Relaxed crystal structures

KEu2F7 (Cmmm), relaxed in r2SCAN:
{"group": "Cmmm", "cell": {"a": 7.193, "b": 11.474, "c": 4.404}, "sites": [["K", "2a", 0, 0, 0], ["Eu", "4j", 0, 0.3052, 0.5], ["F", "2c", 0.5, 0, 0.5], ["F", "4i", 0, 0.2884, 0], ["F", "8q", 0.1886, 0.1423, 0.5]]}

RbSc2F7 (P4/mmm), relaxed in r2SCAN:
{"group": "P4/mmm", "cell": {"a": 4.033, "c": 10.65}, "sites": [["Rb", "1d", 0.5, 0.5, 0.5], ["Sc", "2g", 0, 0, 0.1907], ["F", "1a", 0, 0, 0], ["F", "4i", 0, 0.5, 0.1932], ["F", "2g", 0, 0, 0.3745]]}

RbSc2F7 (P4/mmm), relaxed in HSE06:
{"group": "P4/mmm", "cell": {"a": 4.041, "c": 10.753}, "sites": [["Rb", "1d", 0.5, 0.5, 0.5], ["Sc", "2g", 0, 0, 0.1889], ["F", "1a", 0, 0, 0], ["F", "4i", 0, 0.5, 0.191], ["F", "2g", 0, 0, 0.3712]]}

Zn2ScF7 (I4/mmm), relaxed in r2SCAN:
{"group": "I4/mmm", "cell": {"a": 11.14, "c": 8.102}, "sites": [["Zn", "8i", 0.2363, 0, 0], ["Sc", "4d", 0, 0.5, 0.25], ["F", "4c", 0, 0.5, 0], ["F", "8h", 0.1399, 0.1399, 0], ["F", "16n", 0, 0.3224, 0.2049]]}

Zn2AlF7 (I4/mmm), relaxed in r2SCAN:
{"group": "I4/mmm", "cell": {"a": 10.773, "c": 7.225}, "sites": [["Zn", "8i", 0.2441, 0, 0], ["Al", "4d", 0, 0.5, 0.25], ["F", "4c", 0, 0.5, 0], ["F", "8h", 0.1441, 0.1441, 0], ["F", "16n", 0, 0.3333, 0.2315]]}

Cu2ScF7 (I4/mmm), relaxed in r2SCAN:
{"group": "I4/mmm", "cell": {"a": 9.37, "c": 8.443}, "sites": [["Cu", "8i", 0.2365, 0, 0], ["Sc", "4d", 0, 0.5, 0.25], ["F", "4c", 0, 0.5, 0], ["F", "8h", 0.1954, 0.1954, 0], ["F", "16n", 0, 0.2885, 0.2165]]}

Be2AlF7 (C2/m), relaxed in r2SCAN:
{"group": "I2/m", "cell": {"a": 8.982, "b": 8.67, "c": 7.115, "beta": 93.5}, "sites": [["Al", "4i", 0.0448, 0, 0.1917], ["Be", "4i", 0.2891, 0, -0.0853], ["Be", "4h", 0, 0.2524, 0.5], ["F", "4g", 0, 0.1364, 0], ["F", "4i", 0.2343, 0, 0.1204], ["F", "4i", 0.1537, 0, -0.2333], ["F", "8j", 0.3844, 0.1458, -0.1108], ["F", "8j", 0.0807, 0.1486, 0.3598]]}

YBe2F7 (C2/m), relaxed in r2SCAN:
{"group": "I2/m", "cell": {"a": 10.015, "b": 9.187, "c": 8.748, "beta": 92.64}, "sites": [["Y", "4i", 0.0328, 0, 0.1952], ["Be", "4i", 0.2964, 0, -0.0494], ["Be", "4h", 0, 0.2664, 0.5], ["F", "4g", 0, 0.1454, 0], ["F", "4i", 0.2354, 0, 0.1115], ["F", "4i", 0.1855, 0, -0.1785], ["F", "8j", 0.3843, 0.1377, -0.0652], ["F", "8j", 0.0489, 0.1678, 0.37]]}

Be2InF7 (C2/m), relaxed in r2SCAN:
{"group": "I2/m", "cell": {"a": 9.283, "b": 8.996, "c": 7.837, "beta": 93.15}, "sites": [["In", "4i", 0.05, 0, 0.1996], ["Be", "4i", 0.3022, 0, -0.0886], ["Be", "4h", 0, 0.2619, 0.5], ["F", "4g", 0, 0.1497, 0], ["F", "4i", 0.2541, 0, 0.1004], ["F", "4i", 0.1742, 0, -0.2239], ["F", "8j", 0.3958, 0.1407, -0.1118], ["F", "8j", 0.0882, 0.1613, 0.3824]]}

BiBe2F7 (C2/m), relaxed in r2SCAN:
{"group": "I2/m", "cell": {"a": 9.038, "b": 10.338, "c": 6.761, "beta": 109.18}, "sites": [["Bi", "4i", 0.1185, 0, 0.2782], ["Be", "4i", 0.298, 0, -0.1275], ["Be", "4h", 0, 0.2873, 0.5], ["F", "4g", 0, 0.1191, 0], ["F", "4i", 0.2937, 0, 0.0974], ["F", "4i", 0.1276, 0, -0.2937], ["F", "8j", 0.3838, 0.1218, -0.1667], ["F", "8j", 0.0958, 0.205, 0.397]]}

Be2ScF7 (C2/m), relaxed in r2SCAN:
{"group": "I2/m", "cell": {"a": 9.435, "b": 9.009, "c": 7.896, "beta": 93.68}, "sites": [["Sc", "4i", 0.045, 0, 0.1958], ["Be", "4i", 0.2957, 0, -0.0748], ["Be", "4h", 0, 0.2617, 0.5], ["F", "4g", 0, 0.1418, 0], ["F", "4i", 0.2423, 0, 0.1094], ["F", "4i", 0.1695, 0, -0.2104], ["F", "8j", 0.3873, 0.1404, -0.0962], ["F", "8j", 0.0712, 0.1608, 0.3704]]}

Be2ScF7 (R-3), relaxed in r2SCAN:
{"group": "R-3", "cell": {"a": 5.251, "c": 19.308}, "sites": [["Be", "6c", 0, 0, 0.4203], ["Sc", "3a", 0, 0, 0], ["F", "3b", 0, 0, 0.5], ["F", "18f", 0.0217, 0.4456, 0.2736]]}

Be2ScF7 (C2), relaxed in r2SCAN:
{"group": "C2", "cell": {"a": 6.803, "b": 7.931, "c": 4.711, "beta": 102.44}, "sites": [["Sc", "2a", 0, 0.315, 0], ["Be", "4c", 0.1884, -0.0443, 0.4151], ["F", "2b", 0, -0.1226, 0.5], ["F", "4c", 0.3528, -0.0225, 0.6977], ["F", "4c", 0.1309, 0.1287, 0.2666], ["F", "4c", 0.2683, -0.1607, 0.2011]]}
